Relaxed structures from a DFT study of Ta(NtBu)(NEt2)3 adsorbed on TiN(111), with a full layer of O in the places of the next N, and H on one O in three

They can include metastable forms and reference structures, such as a clean host or a free molecule. Learned potentials proposed many of the starting structures, and made any amorphous part.

A slab (C16H46N67O42TaTi84), relaxed in r2SCAN+rVV10 with the first 84 atoms held:
256
Lattice="13.6884 0 0 -6.8442 11.8545 0 0 0 34" pbc="T T F"
O 4.563 0 5
O 1.629 0.565 5
O 12.385 1.129 5
O 9.452 1.694 5
O 6.518 2.258 5
O 3.585 2.822 5
O 0.652 3.387 5
O -2.281 3.951 5
O 8.474 4.516 5
O 5.541 5.08 5
O 2.607 5.645 5
O -0.326 6.21 5
O -3.259 6.774 5
O 7.496 7.338 5
O 4.563 7.903 5
O 1.63 8.467 5
O -1.304 9.032 5
O -4.237 9.597 5
O 6.518 10.161 5
O 3.585 10.726 5
O 0.652 11.29 5
Ti 9.126 0 5.95
Ti 6.192 0.565 5.95
Ti 3.259 1.129 5.95
Ti 0.326 1.694 5.95
Ti 11.081 2.258 5.95
Ti 8.148 2.822 5.95
Ti 5.215 3.387 5.95
Ti 2.281 3.951 5.95
Ti -0.652 4.516 5.95
Ti 10.103 5.08 5.95
Ti 7.17 5.645 5.95
Ti 4.237 6.21 5.95
Ti 1.304 6.774 5.95
Ti -1.63 7.338 5.95
Ti -4.563 7.903 5.95
Ti 6.192 8.467 5.95
Ti 3.259 9.032 5.95
Ti 0.326 9.597 5.95
Ti -2.607 10.161 5.95
Ti -5.541 10.726 5.95
Ti 5.215 11.29 5.95
N 0 0 7.17
N 10.755 0.565 7.17
N 7.822 1.129 7.17
N 4.889 1.694 7.17
N 1.956 2.258 7.17
N -0.978 2.822 7.17
N 9.777 3.387 7.17
N 6.844 3.951 7.17
N 3.911 4.516 7.17
N 0.978 5.08 7.17
N -1.956 5.645 7.17
N 8.8 6.21 7.17
N 5.867 6.774 7.17
N 2.933 7.338 7.17
N 0 7.903 7.17
N -2.933 8.467 7.17
N 7.822 9.032 7.17
N 4.889 9.597 7.17
N 1.956 10.161 7.17
N -0.978 10.726 7.17
N -3.911 11.29 7.17
Ti 4.563 0 8.389
Ti 1.629 0.565 8.389
Ti 12.385 1.129 8.389
Ti 9.452 1.694 8.389
Ti 6.518 2.258 8.389
Ti 3.585 2.822 8.389
Ti 0.652 3.387 8.389
Ti -2.281 3.951 8.389
Ti 8.474 4.516 8.389
Ti 5.541 5.08 8.389
Ti 2.607 5.645 8.389
Ti -0.326 6.21 8.389
Ti -3.259 6.774 8.389
Ti 7.496 7.338 8.389
Ti 4.563 7.903 8.389
Ti 1.63 8.467 8.389
Ti -1.304 9.032 8.389
Ti -4.237 9.597 8.389
Ti 6.518 10.161 8.389
Ti 3.585 10.726 8.389
Ti 0.652 11.29 8.389
N 9.124 0.001 9.613
N 6.199 0.565 9.613
N 3.262 1.124 9.612
N 0.325 1.696 9.612
N 11.089 2.259 9.613
N 8.149 2.819 9.613
N 5.213 3.389 9.613
N 2.289 3.951 9.614
N -0.648 4.516 9.611
N 10.104 5.079 9.612
N 7.177 5.645 9.614
N 4.239 6.206 9.614
N 1.302 6.776 9.614
N -1.627 7.338 9.612
N -4.561 7.897 9.614
N 6.193 8.468 9.611
N 3.265 9.031 9.611
N 0.327 9.591 9.612
N -2.608 10.162 9.613
N -5.534 10.725 9.614
N 5.216 11.287 9.609
Ti 0.005 0.003 10.827
Ti 10.76 0.569 10.83
Ti 4.894 1.69 10.834
Ti 1.962 2.255 10.835
Ti -0.97 2.829 10.845
Ti 9.781 3.382 10.838
Ti 6.846 3.952 10.838
Ti 0.986 5.078 10.835
Ti -1.952 5.643 10.836
Ti 8.811 6.203 10.848
Ti 5.877 6.769 10.834
Ti 2.932 7.336 10.832
Ti -0.003 7.901 10.847
Ti -2.929 8.466 10.839
Ti 7.832 9.025 10.831
Ti 1.954 10.155 10.831
Ti -0.972 10.724 10.837
Ti 7.829 1.127 10.856
Ti 3.918 4.517 10.857
Ti 4.894 9.595 10.85
Ti -3.907 11.288 10.856
N 1.645 0.554 12.065
N 12.389 1.125 12.066
N 9.443 1.688 12.066
N 6.532 2.249 12.067
N 3.592 2.833 12.071
N 0.643 3.38 12.065
N -2.268 3.938 12.067
N 8.478 4.531 12.07
N 5.533 5.075 12.07
N 2.62 5.634 12.067
N -0.318 6.221 12.067
N -3.271 6.769 12.069
N 7.499 7.338 12.075
N 4.568 7.91 12.058
N 1.635 8.466 12.072
N -1.287 9.021 12.069
N -4.23 9.605 12.068
N 6.515 10.157 12.055
N 3.594 10.719 12.054
N 0.658 11.298 12.067
N -2.292 11.848 12.068
Ti 6.117 0.536 13.24
Ti 0.387 1.633 13.234
Ti 11.01 2.221 13.239
Ti 8.17 2.904 13.246
Ti 5.284 3.332 13.249
Ti -0.634 4.596 13.246
Ti 10.171 5.025 13.246
Ti 4.255 6.288 13.241
Ti 1.374 6.725 13.242
Ti -1.707 7.309 13.248
Ti -4.554 7.984 13.249
Ti 0.355 9.671 13.245
Ti -2.54 10.102 13.248
Ti -5.614 10.696 13.237
Ti 2.347 11.801 13.236
Ti 3.279 1.21 13.252
Ti 2.201 3.923 13.251
Ti 7.091 5.624 13.252
Ti 6.203 8.461 13.284
Ti 3.251 9.027 13.282
Ti 5.22 11.302 13.281
O 0 -0.001 14.273
O 10.766 0.547 14.277
O 4.898 1.688 14.279
O 1.955 2.251 14.275
O 9.787 3.379 14.278
O 6.853 3.95 14.28
O 0.985 5.081 14.275
O -1.948 5.64 14.278
O 5.872 6.781 14.287
O 2.936 7.338 14.274
O -2.93 8.464 14.277
O 7.823 9.032 14.282
O 4.896 9.605 14.293
O 1.97 10.156 14.284
O -0.965 10.721 14.278
O 7.825 1.133 14.381
O -0.967 2.818 14.366
O 3.915 4.512 14.382
O 8.806 6.205 14.384
O 0.004 7.897 14.383
O -3.907 11.287 14.382
H 7.749 1.168 15.339
H -0.902 2.812 15.327
H 3.916 4.491 15.343
H 8.822 6.194 15.345
H -0.021 7.861 15.344
H -3.909 11.288 15.343
H 4.946 9.819 16.022
H 4.679 7.601 16.183
H 10.85 2.167 16.254
H 7.095 11.075 16.315
H -0.283 11.528 16.347
H 6.799 8.582 16.505
H 2.085 10.821 16.507
H 9.66 0.978 16.588
H 3.214 8.458 16.596
H -0.116 1.943 16.981
H 8.735 3.185 17.038
C 4.214 8.213 16.96
N 4.983 9.504 17.021
C 10.3 1.717 17.083
H 1.019 9.586 17.055
H -1.145 3.399 17.156
C 6.434 9.259 17.284
C 7.225 10.549 17.264
C 1.383 10.585 17.327
C 0.227 11.574 17.312
H -5.402 10.32 17.387
H 7.416 0.738 17.512
C -0.593 2.623 17.694
C 9.444 2.776 17.763
N 11.216 0.998 17.975
H 10.048 3.609 18.129
H 3.486 6.604 18.149
H 6.935 11.21 18.086
H -0.512 11.326 18.077
H 0.198 3.131 18.248
C 4.148 7.462 18.274
H 6.514 8.768 18.255
Ta 4.016 10.952 18.361
C 12.192 1.852 18.65
H 8.892 2.357 18.608
H 5.123 7.081 18.581
N 2.122 10.516 18.592
H -0.176 8.868 18.862
H 3.752 8.079 19.084
H 12.803 1.211 19.286
H 11.679 2.559 19.316
H 1.296 8.021 19.356
C 0.605 8.823 19.623
C 1.34 10.15 19.766
N 4.757 10.643 19.932
H 0.617 10.943 19.997
H 7.283 9.887 20.417
H 0.126 8.562 20.569
H 2.034 10.102 20.607
H -6.549 11.621 20.742
H 5.417 8.312 21.098
C 6.878 10.627 21.11
C 5.356 10.477 21.227
H 11.866 0.69 21.782
H 3.938 8.949 21.829
C 5.019 9.081 21.763
H 7.352 10.486 22.084
C 4.799 11.549 22.17
H 3.715 11.451 22.255
H 5.448 8.936 22.757
H 5.238 11.453 23.165

A slab (C16H46N67O42TaTi84), relaxed in r2SCAN+rVV10 with the first 84 atoms held:
256
Lattice="13.6884 0 0 -6.8442 11.8545 0 0 0 34" pbc="T T F"
O 4.563 0 5
O 1.629 0.565 5
O 12.385 1.129 5
O 9.452 1.694 5
O 6.518 2.258 5
O 3.585 2.822 5
O 0.652 3.387 5
O -2.281 3.951 5
O 8.474 4.516 5
O 5.541 5.08 5
O 2.607 5.645 5
O -0.326 6.21 5
O -3.259 6.774 5
O 7.496 7.338 5
O 4.563 7.903 5
O 1.63 8.467 5
O -1.304 9.032 5
O -4.237 9.597 5
O 6.518 10.161 5
O 3.585 10.726 5
O 0.652 11.29 5
Ti 9.126 0 5.95
Ti 6.192 0.565 5.95
Ti 3.259 1.129 5.95
Ti 0.326 1.694 5.95
Ti 11.081 2.258 5.95
Ti 8.148 2.822 5.95
Ti 5.215 3.387 5.95
Ti 2.281 3.951 5.95
Ti -0.652 4.516 5.95
Ti 10.103 5.08 5.95
Ti 7.17 5.645 5.95
Ti 4.237 6.21 5.95
Ti 1.304 6.774 5.95
Ti -1.63 7.338 5.95
Ti -4.563 7.903 5.95
Ti 6.192 8.467 5.95
Ti 3.259 9.032 5.95
Ti 0.326 9.597 5.95
Ti -2.607 10.161 5.95
Ti -5.541 10.726 5.95
Ti 5.215 11.29 5.95
N 0 0 7.17
N 10.755 0.565 7.17
N 7.822 1.129 7.17
N 4.889 1.694 7.17
N 1.956 2.258 7.17
N -0.978 2.822 7.17
N 9.777 3.387 7.17
N 6.844 3.951 7.17
N 3.911 4.516 7.17
N 0.978 5.08 7.17
N -1.956 5.645 7.17
N 8.8 6.21 7.17
N 5.867 6.774 7.17
N 2.933 7.338 7.17
N 0 7.903 7.17
N -2.933 8.467 7.17
N 7.822 9.032 7.17
N 4.889 9.597 7.17
N 1.956 10.161 7.17
N -0.978 10.726 7.17
N -3.911 11.29 7.17
Ti 4.563 0 8.389
Ti 1.629 0.565 8.389
Ti 12.385 1.129 8.389
Ti 9.452 1.694 8.389
Ti 6.518 2.258 8.389
Ti 3.585 2.822 8.389
Ti 0.652 3.387 8.389
Ti -2.281 3.951 8.389
Ti 8.474 4.516 8.389
Ti 5.541 5.08 8.389
Ti 2.607 5.645 8.389
Ti -0.326 6.21 8.389
Ti -3.259 6.774 8.389
Ti 7.496 7.338 8.389
Ti 4.563 7.903 8.389
Ti 1.63 8.467 8.389
Ti -1.304 9.032 8.389
Ti -4.237 9.597 8.389
Ti 6.518 10.161 8.389
Ti 3.585 10.726 8.389
Ti 0.652 11.29 8.389
N 9.124 0.001 9.613
N 6.2 0.563 9.614
N 3.261 1.125 9.612
N 0.324 1.695 9.613
N 11.088 2.258 9.612
N 8.15 2.819 9.611
N 5.214 3.388 9.611
N 2.288 3.952 9.613
N -0.65 4.512 9.613
N 10.104 5.083 9.614
N 7.177 5.645 9.611
N 4.239 6.205 9.612
N 1.303 6.775 9.612
N -1.622 7.338 9.613
N -4.559 7.899 9.613
N 6.192 8.469 9.612
N 3.266 9.033 9.613
N 0.328 9.592 9.613
N -2.608 10.162 9.613
N -5.534 10.726 9.612
N 5.217 11.286 9.612
Ti 10.759 0.562 10.834
Ti 7.828 1.131 10.848
Ti 4.895 1.69 10.833
Ti 1.959 2.257 10.833
Ti 9.785 3.384 10.834
Ti 6.848 3.949 10.834
Ti 3.918 4.513 10.848
Ti 0.984 5.078 10.834
Ti -1.951 5.645 10.838
Ti 8.801 6.208 10.848
Ti 5.874 6.771 10.833
Ti 2.937 7.336 10.832
Ti -2.924 8.461 10.838
Ti 7.827 9.031 10.833
Ti 1.959 10.158 10.835
Ti -0.971 10.723 10.836
Ti -6.839 11.851 10.834
Ti -0.974 2.823 10.852
Ti 0.006 7.902 10.854
Ti 4.895 9.596 10.851
Ti -3.905 11.289 10.85
N 1.643 0.554 12.066
N 12.391 1.139 12.067
N 9.441 1.686 12.066
N 6.532 2.246 12.066
N 3.59 2.835 12.067
N 0.644 3.381 12.065
N -2.268 3.941 12.067
N 8.481 4.526 12.065
N 5.53 5.075 12.064
N 2.618 5.637 12.067
N -0.323 6.219 12.068
N -3.258 6.771 12.072
N 7.511 7.328 12.066
N 4.571 7.913 12.065
N 1.622 8.463 12.065
N -1.289 9.02 12.07
N -4.231 9.607 12.065
N 6.51 10.155 12.068
N 3.599 10.716 12.066
N 0.656 11.291 12.072
N -2.289 11.85 12.064
Ti 6.118 0.534 13.249
Ti 3.279 1.208 13.248
Ti 0.392 1.639 13.245
Ti 11.005 2.229 13.246
Ti 8.164 2.9 13.247
Ti 5.28 3.334 13.244
Ti -0.634 4.59 13.246
Ti 10.171 5.032 13.242
Ti 7.094 5.616 13.246
Ti 4.255 6.288 13.245
Ti -4.541 7.977 13.242
Ti 6.261 8.412 13.247
Ti 3.186 9.007 13.244
Ti -2.545 10.109 13.242
Ti 2.344 11.798 13.247
Ti 2.203 3.927 13.251
Ti 1.344 6.739 13.251
Ti -1.673 7.323 13.282
Ti 0.336 9.639 13.273
Ti -5.616 10.696 13.252
Ti 5.233 11.369 13.251
O 10.759 0.562 14.27
O 4.896 1.69 14.268
O 1.962 2.258 14.269
O 9.782 3.385 14.265
O 6.85 3.949 14.27
O 0.982 5.073 14.264
O -1.951 5.64 14.284
O 5.874 6.77 14.269
O 2.948 7.341 14.259
O -2.925 8.471 14.266
O 7.835 9.027 14.275
O 1.966 10.161 14.267
O -0.978 10.726 14.266
O -6.837 11.852 14.271
O 7.825 1.124 14.382
O -0.974 2.816 14.381
O 3.915 4.515 14.382
O 8.798 6.201 14.371
O 0.019 7.883 14.418
O 4.894 9.593 14.381
O -3.907 11.294 14.365
H 7.818 1.121 15.344
H -0.961 2.796 15.344
H 3.93 4.502 15.344
H 8.773 6.197 15.334
H 4.895 9.588 15.343
H -3.893 11.275 15.329
H 0.097 7.779 15.462
H 2.165 6.674 16.174
H -4.067 8.042 16.3
H 1.913 9.022 16.342
H 10.677 3.406 16.39
H -0.347 10.142 16.376
H -1.518 5.306 16.572
H 0.925 5.589 16.748
H -3.238 6.555 16.66
H -4.455 10.079 16.84
H -2.739 10.568 16.788
C 1.475 6.496 17.005
C -3.742 7.408 17.133
N 0.513 7.627 17.05
H -0.634 3.924 17.151
C 1.235 8.906 17.197
H 8.07 6.309 17.303
C 0.294 10.093 17.257
H 0.873 11.019 17.306
C 10.908 3.769 17.394
C -1.489 4.576 17.398
C -3.603 10.411 17.441
H 10.069 4.387 17.721
C 8.735 6.92 17.924
N -2.757 8.122 17.941
H -3.871 11.36 17.911
H 10.973 2.91 18.066
H 1.849 8.889 18.105
H 2.88 5.351 18.169
H -0.335 10.054 18.154
C 2.287 6.263 18.279
H 8.136 7.754 18.292
Ta -1.038 7.225 18.398
H 2.981 7.08 18.48
C -3.245 9.375 18.504
N -1.218 5.28 18.65
H 9.048 6.317 18.779
H -0.288 2.615 18.981
H -4.117 9.2 19.15
H -2.463 9.776 19.148
H 1.643 6.143 19.154
H 0.915 3.795 19.517
C -0.059 3.358 19.747
C -1.13 4.439 19.837
H -2.103 3.969 20.037
N -0.547 7.88 19.97
H 1.201 9.907 20.244
H 0.017 2.831 20.7
H -0.92 5.099 20.679
H 1.999 8.38 20.656
C 1.271 9.119 20.997
H -1.16 10.336 20.957
C -0.098 8.46 21.204
C -1.106 9.515 21.675
H -2.099 9.074 21.771
H 0.724 6.59 21.929
H 1.633 9.561 21.929
C 0.021 7.356 22.262
H -0.95 6.886 22.428
H -0.809 9.927 22.643
H 0.377 7.765 23.211

A slab (C16H46N67O42TaTi84), relaxed in r2SCAN+rVV10 with the first 84 atoms held:
256
Lattice="13.6884 0 0 -6.8442 11.8545 0 0 0 34" pbc="T T F"
O 4.563 0 5
O 1.629 0.565 5
O 12.385 1.129 5
O 9.452 1.694 5
O 6.518 2.258 5
O 3.585 2.822 5
O 0.652 3.387 5
O -2.281 3.951 5
O 8.474 4.516 5
O 5.541 5.08 5
O 2.607 5.645 5
O -0.326 6.21 5
O -3.259 6.774 5
O 7.496 7.338 5
O 4.563 7.903 5
O 1.63 8.467 5
O -1.304 9.032 5
O -4.237 9.597 5
O 6.518 10.161 5
O 3.585 10.726 5
O 0.652 11.29 5
Ti 9.126 0 5.95
Ti 6.192 0.565 5.95
Ti 3.259 1.129 5.95
Ti 0.326 1.694 5.95
Ti 11.081 2.258 5.95
Ti 8.148 2.822 5.95
Ti 5.215 3.387 5.95
Ti 2.281 3.951 5.95
Ti -0.652 4.516 5.95
Ti 10.103 5.08 5.95
Ti 7.17 5.645 5.95
Ti 4.237 6.21 5.95
Ti 1.304 6.774 5.95
Ti -1.63 7.338 5.95
Ti -4.563 7.903 5.95
Ti 6.192 8.467 5.95
Ti 3.259 9.032 5.95
Ti 0.326 9.597 5.95
Ti -2.607 10.161 5.95
Ti -5.541 10.726 5.95
Ti 5.215 11.29 5.95
N 0 0 7.17
N 10.755 0.565 7.17
N 7.822 1.129 7.17
N 4.889 1.694 7.17
N 1.956 2.258 7.17
N -0.978 2.822 7.17
N 9.777 3.387 7.17
N 6.844 3.951 7.17
N 3.911 4.516 7.17
N 0.978 5.08 7.17
N -1.956 5.645 7.17
N 8.8 6.21 7.17
N 5.867 6.774 7.17
N 2.933 7.338 7.17
N 0 7.903 7.17
N -2.933 8.467 7.17
N 7.822 9.032 7.17
N 4.889 9.597 7.17
N 1.956 10.161 7.17
N -0.978 10.726 7.17
N -3.911 11.29 7.17
Ti 4.563 0 8.389
Ti 1.629 0.565 8.389
Ti 12.385 1.129 8.389
Ti 9.452 1.694 8.389
Ti 6.518 2.258 8.389
Ti 3.585 2.822 8.389
Ti 0.652 3.387 8.389
Ti -2.281 3.951 8.389
Ti 8.474 4.516 8.389
Ti 5.541 5.08 8.389
Ti 2.607 5.645 8.389
Ti -0.326 6.21 8.389
Ti -3.259 6.774 8.389
Ti 7.496 7.338 8.389
Ti 4.563 7.903 8.389
Ti 1.63 8.467 8.389
Ti -1.304 9.032 8.389
Ti -4.237 9.597 8.389
Ti 6.518 10.161 8.389
Ti 3.585 10.726 8.389
Ti 0.652 11.29 8.389
N 9.124 0.002 9.612
N 6.199 0.565 9.613
N 3.262 1.125 9.613
N 0.325 1.695 9.613
N 11.088 2.258 9.613
N 8.15 2.819 9.612
N 5.214 3.388 9.613
N 2.288 3.952 9.613
N -0.65 4.512 9.612
N 10.103 5.082 9.613
N 7.177 5.645 9.613
N 4.239 6.205 9.611
N 1.302 6.775 9.613
N -1.623 7.339 9.613
N -4.56 7.899 9.612
N 6.192 8.469 9.612
N 3.266 9.032 9.612
N 0.328 9.592 9.612
N -2.609 10.162 9.613
N -5.533 10.726 9.612
N 5.217 11.286 9.611
Ti 10.76 0.562 10.833
Ti 4.895 1.69 10.837
Ti 1.96 2.256 10.835
Ti 9.783 3.383 10.835
Ti 6.849 3.949 10.835
Ti 0.983 5.077 10.835
Ti -1.951 5.643 10.835
Ti 5.871 6.771 10.833
Ti 2.937 7.337 10.832
Ti -2.927 8.465 10.836
Ti 7.827 9.03 10.833
Ti 1.962 10.158 10.832
Ti -0.974 10.724 10.834
Ti -6.839 11.851 10.832
Ti 7.827 1.129 10.851
Ti -0.972 2.822 10.851
Ti 3.917 4.514 10.851
Ti 8.806 6.208 10.85
Ti 0.004 7.902 10.85
Ti 4.894 9.596 10.85
Ti -3.905 11.289 10.851
N 1.644 0.554 12.066
N 12.39 1.137 12.066
N 9.444 1.689 12.066
N 6.532 2.248 12.07
N 3.591 2.833 12.07
N 0.645 3.382 12.068
N -2.267 3.941 12.068
N 8.481 4.525 12.068
N 5.533 5.073 12.065
N 2.619 5.633 12.066
N -0.32 6.22 12.069
N -3.267 6.768 12.068
N 7.509 7.33 12.067
N 4.57 7.913 12.065
N 1.623 8.461 12.065
N -1.291 9.022 12.068
N -4.229 9.605 12.067
N 6.51 10.154 12.065
N 3.599 10.715 12.065
N 0.656 11.301 12.065
N -2.289 11.849 12.07
Ti 0.39 1.641 13.242
Ti 7.098 5.617 13.248
Ti 4.253 6.283 13.242
Ti 1.369 6.721 13.249
Ti 3.192 9.003 13.246
Ti 0.342 9.673 13.245
Ti -5.612 10.695 13.243
Ti 2.346 11.804 13.241
Ti 6.118 0.537 13.256
Ti 3.277 1.206 13.253
Ti 11.007 2.231 13.251
Ti 8.166 2.9 13.254
Ti 5.28 3.334 13.251
Ti 2.206 3.922 13.257
Ti -0.633 4.593 13.252
Ti 10.17 5.026 13.25
Ti -1.704 7.311 13.255
Ti -4.543 7.979 13.252
Ti 6.254 8.417 13.251
Ti -2.543 10.109 13.251
Ti 5.232 11.361 13.251
O 10.762 0.56 14.27
O 4.896 1.691 14.271
O 1.958 2.251 14.273
O 9.785 3.383 14.271
O 6.851 3.952 14.272
O 0.985 5.08 14.271
O -1.948 5.641 14.27
O 5.872 6.773 14.261
O 2.94 7.332 14.264
O -2.927 8.466 14.271
O 7.828 9.026 14.268
O 1.959 10.162 14.255
O -0.968 10.721 14.272
O -6.837 11.851 14.259
O 7.831 1.124 14.382
O -0.972 2.819 14.376
O 3.916 4.513 14.38
O 8.81 6.204 14.372
O 0.008 7.904 14.384
O 4.893 9.592 14.396
O -3.91 11.288 14.385
H 7.856 1.098 15.346
H -0.969 2.796 15.34
H 3.944 4.534 15.344
H 8.777 6.197 15.336
H 0.014 7.908 15.348
H -3.919 11.29 15.349
H 4.895 9.581 15.364
H 2.392 9.217 16.208
H -6.18 10.951 16.33
H 4.859 6.152 16.408
H 7.226 6.992 16.364
H 12.052 0.684 16.453
H 0.028 1.247 16.615
H 9.725 0.129 16.742
H 1.353 11.103 16.654
H 3.404 7.94 16.847
H 1.139 7.177 16.99
C 12.769 1.129 17.146
H 7.723 5.423 17.065
C 2.665 8.69 17.127
H 5.354 4.636 17.203
H 7.741 9.434 17.176
C 7.415 6.45 17.293
C -6.044 10.509 17.325
C 2.025 11.638 17.329
H 12.407 2.119 17.444
C 5.035 5.67 17.372
H -3.892 10.718 17.412
H 8.338 0.652 17.73
C 1.427 7.983 17.674
H 8.216 6.951 17.843
H 0.575 8.66 17.79
H 4.106 5.668 17.948
H 2.09 0.297 17.984
C -4.773 11.059 17.965
C 6.124 6.449 18.125
N 3.311 9.609 18.063
N 6.445 10.724 18.131
N 5.697 7.805 18.303
C 12.946 0.265 18.389
C 2.481 10.736 18.476
H 1.626 7.525 18.645
Ta 5.142 9.409 18.842
H 12.009 0.285 18.967
H 0.01 0.725 19.047
H 1.597 10.376 19.024
H -4.668 10.699 18.992
H 3.045 11.333 19.203
H 6.752 4.774 19.367
C 6.385 5.797 19.488
H 7.129 6.374 20.041
H 5.467 5.769 20.077
H 3.605 7.337 20.188
H 2.536 8.553 20.897
N 5.095 9.55 20.856
H 6.229 11.305 20.904
C 3.33 7.838 21.121
H 7.837 9.407 21.157
C 5.994 10.46 21.558
C 4.529 8.536 21.737
H 2.937 7.08 21.802
H 5.282 7.782 22.011
C 7.303 9.821 22.016
H 5.467 10.881 22.429
H -5.744 10.561 22.5
H 4.221 9.02 22.676
H 7.129 9.014 22.728
